Relaxed structures from a DFT study of the ligand transfer O* + Hacac → O-H* + acac*, which hands acac to a top Ti atom (originally bonded to 5 O) on bare anatase TiO2(101)

They can include metastable forms and reference structures, such as a clean host or a free molecule. Learned potentials proposed many of the starting structures, and made any amorphous part.

A slab (C5H8O130Ti64), relaxed in r2SCAN+rVV10 with the first 48 atoms held:
207
Lattice="12.7285 0 0 -3.7716 12.1569 0 0 0 30" pbc="T T F"
O 11.499 0.903 6
O 6.255 2.423 6
O 1.01 3.942 6
O 8.494 5.462 6
O 3.249 6.982 6
O -1.995 8.501 6
O 5.488 10.021 6
O 0.244 11.54 6
O 8.688 0.63 6.66
O 3.443 2.15 6.66
O 10.927 3.67 6.66
O 5.682 5.189 6.66
O 0.438 6.709 6.66
O 7.922 8.229 6.66
O 2.677 9.748 6.66
O -2.568 11.268 6.66
Ti 2.732 0.33 6.878
Ti 10.216 1.849 6.878
Ti 4.971 3.369 6.878
Ti -0.273 4.889 6.878
Ti 7.211 6.408 6.878
Ti 1.966 7.928 6.878
Ti 9.45 9.448 6.878
Ti 4.205 10.967 6.878
Ti 12.449 0.203 7.408
O 1.151 1.494 7.402
Ti 7.205 1.722 7.408
O 8.635 3.014 7.402
Ti 1.96 3.242 7.408
O 3.39 4.533 7.402
Ti 9.444 4.762 7.408
O -1.854 6.053 7.402
Ti 4.199 6.281 7.408
O 5.63 7.573 7.402
Ti -1.045 7.801 7.408
O 0.385 9.092 7.402
Ti 6.439 9.32 7.408
O 7.869 10.612 7.402
Ti 1.194 10.84 7.408
O 2.624 12.132 7.402
O 10.98 1.286 8.378
O 5.735 2.806 8.378
O 0.491 4.326 8.378
O 7.974 5.845 8.378
O 2.73 7.365 8.378
O -2.515 8.884 8.378
O 4.969 10.404 8.378
O -0.276 11.924 8.378
O 2.303 2.99 9.448
O 9.788 4.507 9.449
O 4.541 6.028 9.449
O -0.699 7.549 9.45
O 6.78 9.07 9.448
O -3.707 12.109 9.448
O 7.551 1.468 9.452
O 1.542 10.584 9.459
Ti 11.384 0.988 10.322
Ti 6.142 2.503 10.322
Ti 0.896 4.027 10.322
Ti 8.378 5.544 10.321
Ti 3.134 7.068 10.322
Ti -2.107 8.588 10.322
Ti 5.37 10.108 10.319
Ti 0.141 11.617 10.322
O 4.702 1.221 10.382
O -0.548 2.746 10.379
O 6.938 4.262 10.38
O 1.693 5.785 10.38
O 9.178 7.304 10.379
O 3.932 8.823 10.382
O -1.308 10.342 10.381
O 6.171 11.863 10.38
O 2.375 0.593 10.926
O 9.858 2.112 10.939
O 4.613 3.631 10.926
O -0.632 5.154 10.931
O 6.851 6.671 10.923
O 1.61 8.191 10.942
O 9.093 9.713 10.923
O 3.848 11.23 10.936
Ti 8.43 0.822 10.996
Ti 3.184 2.337 10.984
Ti 10.669 3.862 10.987
Ti 5.423 5.377 10.984
Ti 0.179 6.9 10.989
Ti 7.667 8.417 10.98
Ti 2.424 9.935 11.014
Ti -2.822 11.461 10.983
O 12.242 0.357 11.843
O 6.998 1.875 11.847
O 1.751 3.396 11.844
O 9.233 4.913 11.843
O 3.991 6.439 11.845
O -1.251 7.958 11.845
O 6.223 9.477 11.847
O 0.99 10.99 11.853
O 5.761 5.129 12.949
O 8.002 8.17 12.936
O 8.767 0.556 12.967
O 3.525 2.089 12.95
O 11.013 3.614 12.955
O 0.521 6.647 12.959
O 2.776 9.687 12.987
O -2.485 11.209 12.952
Ti 12.58 0.108 13.808
Ti 7.338 1.617 13.815
Ti 2.093 3.145 13.81
Ti 9.575 4.66 13.81
Ti 4.326 6.19 13.806
Ti -0.906 7.708 13.814
Ti 6.556 9.232 13.794
Ti 1.346 10.731 13.817
O 5.909 0.33 13.873
O 0.664 1.854 13.87
O 8.149 3.367 13.868
O 2.901 4.895 13.869
O 10.393 6.409 13.858
O 5.139 7.936 13.884
O -0.095 9.451 13.875
O 7.374 10.975 13.869
O 11.067 1.229 14.402
O 5.821 2.739 14.412
O 0.579 4.26 14.425
O 8.061 5.779 14.399
O 2.816 7.298 14.427
Ti 8.872 7.531 14.442
O -2.423 8.821 14.405
O -0.188 11.859 14.417
Ti 4.378 1.454 14.471
Ti -0.864 2.98 14.479
Ti 6.619 4.492 14.465
Ti 1.374 6.017 14.483
O 5.068 10.332 14.489
Ti -1.624 10.583 14.471
Ti 5.859 12.099 14.502
Ti 3.622 9.046 14.559
O 2.972 2.496 15.344
O 5.211 5.534 15.344
O 7.463 8.572 15.319
O -3.039 11.616 15.347
O 8.209 0.978 15.358
O 10.452 4.016 15.353
O -0.036 7.059 15.355
O 2.2 10.1 15.372
O 4.782 1.163 16.418
O -0.467 2.68 16.426
O 7.023 4.207 16.409
O 1.769 5.722 16.429
O 9.255 7.239 16.389
O -1.231 10.282 16.421
O 6.31 11.897 16.441
O 3.958 8.698 16.496
Ti 7.749 8.347 17.297
Ti 8.555 0.729 17.396
O 1.883 0.962 17.381
Ti 3.316 2.247 17.386
O 9.361 2.487 17.412
Ti 10.792 3.777 17.397
O 4.11 3.996 17.375
Ti 5.539 5.301 17.367
O -1.139 5.523 17.393
Ti 0.292 6.803 17.4
O 6.342 7.033 17.393
O 1.099 8.552 17.417
Ti 2.548 9.836 17.401
O 8.606 10.086 17.394
Ti -2.701 11.368 17.387
O 3.354 11.595 17.395
Ti 5.546 0.596 17.913
Ti 0.304 2.125 17.923
Ti 7.78 3.643 17.906
Ti 2.531 5.152 17.924
Ti 9.991 6.701 17.907
O 6.249 9.475 17.874
Ti -0.464 9.72 17.915
Ti 7.032 11.258 17.947
O 7.07 1.824 18.143
O 9.303 4.87 18.149
Ti 4.765 8.189 18.074
O 1.051 10.944 18.144
O 12.343 0.308 18.181
O 1.834 3.333 18.163
O 4.06 6.352 18.176
O -1.193 7.9 18.153
O 9.478 0.013 18.811
O 4.265 1.551 18.798
O 11.75 3.079 18.804
O 6.491 4.586 18.79
O 1.242 6.096 18.808
O 8.7 7.655 18.755
O 3.456 9.193 18.849
O -1.753 10.663 18.808
H 6.4 9.527 20.019
O 5.638 8.132 20.085
O 7.188 10.109 20.264
H 6.086 5.504 20.701
H -2.941 10.141 20.756
C 6.274 7.572 21.032
C 7.862 9.426 21.175
C 5.832 6.227 21.484
H 4.746 6.22 21.585
C 7.391 8.212 21.624
C 9.113 10.069 21.617
H 8.911 11.091 21.945
H 6.304 5.931 22.418
H 7.94 7.698 22.398
H 9.593 9.508 22.414

A slab (C5H8O130Ti64), relaxed in r2SCAN+rVV10 with the first 48 atoms held:
207
Lattice="12.7285 0 0 -3.7716 12.1569 0 0 0 30" pbc="T T F"
O 11.499 0.903 6
O 6.255 2.423 6
O 1.01 3.942 6
O 8.494 5.462 6
O 3.249 6.982 6
O -1.995 8.501 6
O 5.488 10.021 6
O 0.244 11.54 6
O 8.688 0.63 6.66
O 3.443 2.15 6.66
O 10.927 3.67 6.66
O 5.682 5.189 6.66
O 0.438 6.709 6.66
O 7.922 8.229 6.66
O 2.677 9.748 6.66
O -2.568 11.268 6.66
Ti 2.732 0.33 6.878
Ti 10.216 1.849 6.878
Ti 4.971 3.369 6.878
Ti -0.273 4.889 6.878
Ti 7.211 6.408 6.878
Ti 1.966 7.928 6.878
Ti 9.45 9.448 6.878
Ti 4.205 10.967 6.878
Ti 12.449 0.203 7.408
O 1.151 1.494 7.402
Ti 7.205 1.722 7.408
O 8.635 3.014 7.402
Ti 1.96 3.242 7.408
O 3.39 4.533 7.402
Ti 9.444 4.762 7.408
O -1.854 6.053 7.402
Ti 4.199 6.281 7.408
O 5.63 7.573 7.402
Ti -1.045 7.801 7.408
O 0.385 9.092 7.402
Ti 6.439 9.32 7.408
O 7.869 10.612 7.402
Ti 1.194 10.84 7.408
O 2.624 12.132 7.402
O 10.98 1.286 8.378
O 5.735 2.806 8.378
O 0.491 4.326 8.378
O 7.974 5.845 8.378
O 2.73 7.365 8.378
O -2.515 8.884 8.378
O 4.969 10.404 8.378
O -0.276 11.924 8.378
O 7.549 1.467 9.449
O 2.303 2.989 9.447
O 9.789 4.509 9.449
O 4.541 6.029 9.448
O 6.782 9.07 9.449
O -3.707 12.108 9.447
O -0.699 7.549 9.45
O 1.543 10.584 9.461
Ti 11.384 0.988 10.322
Ti 6.138 2.505 10.323
Ti 0.896 4.028 10.321
Ti 8.379 5.547 10.322
Ti 3.133 7.069 10.321
Ti -2.108 8.586 10.323
Ti 5.371 10.106 10.321
Ti 0.143 11.614 10.322
O 4.701 1.22 10.381
O -0.548 2.747 10.378
O 6.938 4.263 10.379
O 1.693 5.785 10.38
O 9.178 7.304 10.38
O 3.933 8.823 10.383
O -1.308 10.341 10.382
O 6.171 11.863 10.38
O 2.375 0.592 10.924
O 9.857 2.113 10.934
O 4.613 3.63 10.925
O -0.631 5.154 10.934
O 6.852 6.672 10.923
O 1.61 8.191 10.94
O 9.093 9.712 10.925
O 3.848 11.229 10.939
Ti 8.428 0.824 10.987
Ti 3.182 2.334 10.982
Ti 10.669 3.862 10.987
Ti 5.425 5.378 10.982
Ti 0.179 6.901 10.989
Ti 7.665 8.42 10.982
Ti 2.425 9.935 11.021
Ti -2.822 11.461 10.981
O 12.243 0.359 11.841
O 6.995 1.875 11.844
O 1.751 3.395 11.842
O 9.234 4.916 11.844
O 3.991 6.441 11.846
O -1.252 7.955 11.846
O 6.226 9.473 11.846
O 0.99 10.99 11.855
O 3.524 2.087 12.948
O 5.764 5.129 12.943
O 8.002 8.168 12.946
O -2.484 11.207 12.949
O 8.767 0.565 12.957
O 11.01 3.612 12.955
O 0.527 6.651 12.96
O 2.772 9.678 12.992
Ti 12.584 0.107 13.807
Ti 7.334 1.619 13.815
Ti 2.093 3.145 13.807
Ti 9.576 4.665 13.811
Ti 4.326 6.191 13.8
Ti -0.908 7.706 13.816
Ti 6.564 9.226 13.804
Ti 1.352 10.723 13.82
O 5.912 0.325 13.874
O 0.663 1.855 13.867
O 8.15 3.369 13.864
O 2.899 4.896 13.863
O 10.39 6.411 13.866
O 5.144 7.931 13.89
O -0.094 9.448 13.877
O 7.377 10.975 13.863
O 11.068 1.225 14.411
O 5.821 2.736 14.407
O 0.578 4.26 14.418
O 8.061 5.78 14.409
O -2.424 8.821 14.41
O -0.187 11.857 14.413
Ti 4.377 1.448 14.468
Ti -0.864 2.979 14.476
Ti 6.623 4.49 14.457
Ti 1.375 6.015 14.482
O 2.825 7.295 14.454
Ti 8.866 7.538 14.461
O 5.064 10.336 14.453
Ti -1.622 10.582 14.468
Ti 5.856 12.099 14.476
Ti 3.633 9.045 14.575
O 2.973 2.493 15.342
O 5.209 5.522 15.334
O 7.462 8.584 15.337
O -3.034 11.617 15.342
O 8.21 0.976 15.356
O 10.454 4.015 15.352
O -0.036 7.055 15.356
O 2.204 10.096 15.38
O 4.785 1.156 16.416
O -0.463 2.682 16.423
O 7.022 4.194 16.402
O 1.755 5.701 16.426
O 9.261 7.242 16.406
O -1.223 10.28 16.417
O 6.273 11.841 16.415
O 4.022 8.76 16.507
Ti 5.531 5.304 17.34
Ti 8.555 0.73 17.396
O 1.884 0.957 17.38
Ti 3.319 2.242 17.384
O 9.359 2.482 17.405
Ti 10.789 3.769 17.393
O 4.112 3.988 17.372
O -1.136 5.516 17.401
Ti 0.299 6.802 17.397
O 6.344 7.044 17.356
Ti 7.763 8.339 17.352
O 1.114 8.545 17.409
Ti 2.567 9.822 17.404
O 8.609 10.084 17.373
Ti -2.687 11.364 17.385
O 3.365 11.588 17.423
Ti 5.545 0.589 17.913
Ti 0.303 2.12 17.919
Ti 7.77 3.649 17.91
Ti 2.528 5.143 17.919
Ti 10.007 6.689 17.91
Ti -0.457 9.718 17.913
Ti 7.04 11.251 17.896
O 7.073 1.822 18.145
O 9.302 4.864 18.143
O 4.05 6.357 18.121
O -1.183 7.896 18.15
Ti 4.791 8.17 18.111
O 6.317 9.454 18.098
O 1.06 10.936 18.145
O 12.337 0.301 18.16
O 1.834 3.325 18.162
O 9.517 0.019 18.802
O 4.268 1.544 18.796
O 11.745 3.067 18.801
O 6.481 4.613 18.772
O 1.251 6.096 18.806
O 8.715 7.637 18.781
O -1.744 10.662 18.798
O 3.443 9.151 18.862
O 5.599 7.692 20.038
H 6.781 6.288 20.293
H 5.278 10.382 20.407
O 7.465 6.002 20.942
C 5.867 8.429 21.038
H 4.052 9.496 21.265
C 5.123 9.704 21.251
C 7.618 6.907 21.873
C 6.865 8.057 21.967
H 5.425 10.196 22.172
H 9.644 6.503 22.299
C 8.696 6.572 22.837
H 7.068 8.723 22.792
H 8.506 5.589 23.272
H 8.779 7.315 23.624

A slab (C5H8O130Ti64), relaxed in r2SCAN+rVV10 with the first 48 atoms held:
207
Lattice="12.7285 0 0 -3.7716 12.1569 0 0 0 30" pbc="T T F"
O 11.499 0.903 6
O 6.255 2.423 6
O 1.01 3.942 6
O 8.494 5.462 6
O 3.249 6.982 6
O -1.995 8.501 6
O 5.488 10.021 6
O 0.244 11.54 6
O 8.688 0.63 6.66
O 3.443 2.15 6.66
O 10.927 3.67 6.66
O 5.682 5.189 6.66
O 0.438 6.709 6.66
O 7.922 8.229 6.66
O 2.677 9.748 6.66
O -2.568 11.268 6.66
Ti 2.732 0.33 6.878
Ti 10.216 1.849 6.878
Ti 4.971 3.369 6.878
Ti -0.273 4.889 6.878
Ti 7.211 6.408 6.878
Ti 1.966 7.928 6.878
Ti 9.45 9.448 6.878
Ti 4.205 10.967 6.878
Ti 12.449 0.203 7.408
O 1.151 1.494 7.402
Ti 7.205 1.722 7.408
O 8.635 3.014 7.402
Ti 1.96 3.242 7.408
O 3.39 4.533 7.402
Ti 9.444 4.762 7.408
O -1.854 6.053 7.402
Ti 4.199 6.281 7.408
O 5.63 7.573 7.402
Ti -1.045 7.801 7.408
O 0.385 9.092 7.402
Ti 6.439 9.32 7.408
O 7.869 10.612 7.402
Ti 1.194 10.84 7.408
O 2.624 12.132 7.402
O 10.98 1.286 8.378
O 5.735 2.806 8.378
O 0.491 4.326 8.378
O 7.974 5.845 8.378
O 2.73 7.365 8.378
O -2.515 8.884 8.378
O 4.969 10.404 8.378
O -0.276 11.924 8.378
O 7.549 1.467 9.449
O 2.303 2.989 9.447
O 9.788 4.509 9.448
O 4.541 6.029 9.448
O -0.699 7.549 9.45
O 6.782 9.07 9.45
O -3.707 12.108 9.447
O 1.543 10.584 9.461
Ti 11.385 0.987 10.322
Ti 6.14 2.505 10.322
Ti 0.896 4.027 10.322
Ti 8.38 5.548 10.322
Ti 3.134 7.069 10.321
Ti -2.108 8.588 10.323
Ti 5.373 10.105 10.322
Ti 0.144 11.614 10.321
O 4.701 1.221 10.381
O -0.547 2.746 10.378
O 6.938 4.264 10.379
O 1.693 5.785 10.38
O 9.178 7.304 10.38
O 3.933 8.823 10.384
O -1.307 10.342 10.382
O 6.171 11.862 10.38
O 2.375 0.592 10.925
O 9.857 2.112 10.933
O 4.613 3.631 10.925
O -0.631 5.153 10.933
O 6.852 6.673 10.924
O 1.61 8.191 10.939
O 9.093 9.712 10.926
O 3.848 11.229 10.939
Ti 8.429 0.821 10.988
Ti 3.183 2.335 10.982
Ti 10.668 3.86 10.986
Ti 5.425 5.377 10.982
Ti 0.179 6.9 10.988
Ti 7.665 8.42 10.985
Ti 2.426 9.934 11.022
Ti -2.821 11.462 10.984
O 12.243 0.358 11.842
O 6.996 1.875 11.845
O 1.751 3.394 11.842
O 9.236 4.918 11.843
O 3.992 6.441 11.846
O -1.253 7.956 11.845
O 6.225 9.473 11.847
O 0.991 10.991 11.855
O 3.526 2.087 12.949
O 5.764 5.13 12.943
O 8.003 8.169 12.948
O 8.769 0.562 12.957
O 11.009 3.609 12.954
O 0.525 6.652 12.957
O 2.773 9.678 12.992
O -2.483 11.208 12.95
Ti 12.584 0.105 13.808
Ti 7.335 1.62 13.813
Ti 2.093 3.143 13.807
Ti 9.577 4.666 13.811
Ti 4.325 6.192 13.8
Ti -0.909 7.709 13.815
Ti 6.565 9.227 13.808
Ti 1.351 10.725 13.815
O 5.913 0.326 13.876
O 0.664 1.853 13.868
O 8.15 3.37 13.862
O 2.899 4.896 13.863
O 10.392 6.411 13.867
O 5.143 7.932 13.892
O -0.095 9.45 13.874
O 7.378 10.974 13.865
O 11.069 1.224 14.413
O 5.823 2.737 14.409
O 0.576 4.259 14.411
O 8.063 5.782 14.406
O -2.424 8.821 14.411
O -0.186 11.858 14.417
Ti 4.377 1.45 14.47
Ti -0.865 2.979 14.475
Ti 6.624 4.491 14.456
Ti 1.375 6.015 14.476
O 2.824 7.295 14.452
Ti 8.865 7.538 14.463
O 5.064 10.335 14.455
Ti -1.622 10.583 14.472
Ti 5.856 12.099 14.479
Ti 3.633 9.044 14.577
O 2.972 2.493 15.343
O 5.211 5.526 15.334
O 7.462 8.581 15.341
O -3.035 11.614 15.345
O 8.216 0.981 15.352
O 10.455 4.016 15.351
O -0.034 7.06 15.355
O 2.2 10.096 15.377
O 4.786 1.161 16.418
O -0.462 2.682 16.423
O 7.026 4.206 16.401
O 1.747 5.694 16.415
O 9.261 7.241 16.408
O -1.224 10.274 16.42
O 6.274 11.837 16.421
O 4.014 8.762 16.51
Ti 5.528 5.306 17.338
Ti 8.556 0.734 17.393
O 1.884 0.953 17.379
Ti 3.316 2.236 17.387
O 9.359 2.486 17.397
Ti 10.791 3.766 17.393
O 4.116 3.983 17.373
O -1.134 5.514 17.397
Ti 0.301 6.8 17.392
O 6.344 7.051 17.374
Ti 7.774 8.338 17.361
O 1.12 8.542 17.421
Ti 2.558 9.838 17.392
O 8.61 10.081 17.384
Ti -2.69 11.359 17.388
O 3.36 11.6 17.403
Ti 5.549 0.595 17.915
Ti 0.305 2.118 17.919
Ti 7.768 3.652 17.907
Ti 2.538 5.139 17.9
Ti 10.014 6.685 17.909
Ti -0.457 9.717 17.918
Ti 7.032 11.257 17.914
O 7.073 1.828 18.146
O 4.033 6.367 18.067
O -1.179 7.892 18.147
Ti 4.817 8.196 18.109
O 6.319 9.453 18.097
O 1.059 10.941 18.137
O 12.337 0.301 18.161
O 1.837 3.319 18.164
O 9.306 4.862 18.155
O 9.513 0.035 18.801
O 4.266 1.544 18.8
O 11.749 3.067 18.802
O 6.475 4.603 18.772
O 1.251 6.077 18.799
O 8.722 7.626 18.785
O -1.741 10.661 18.8
O 3.451 9.205 18.862
O 5.286 7.712 20.049
H 3.166 8.254 20.287
H 7.417 6.442 20.508
C 5.339 6.734 20.844
O 2.532 7.808 20.902
H 1.036 5.71 21.322
C 6.687 6.28 21.298
C 4.179 6.116 21.37
C 2.907 6.656 21.394
H 6.677 5.24 21.614
H 4.319 5.199 21.924
C 1.786 5.958 22.078
H 6.973 6.899 22.156
H 2.113 5.053 22.582
H 1.313 6.634 22.792
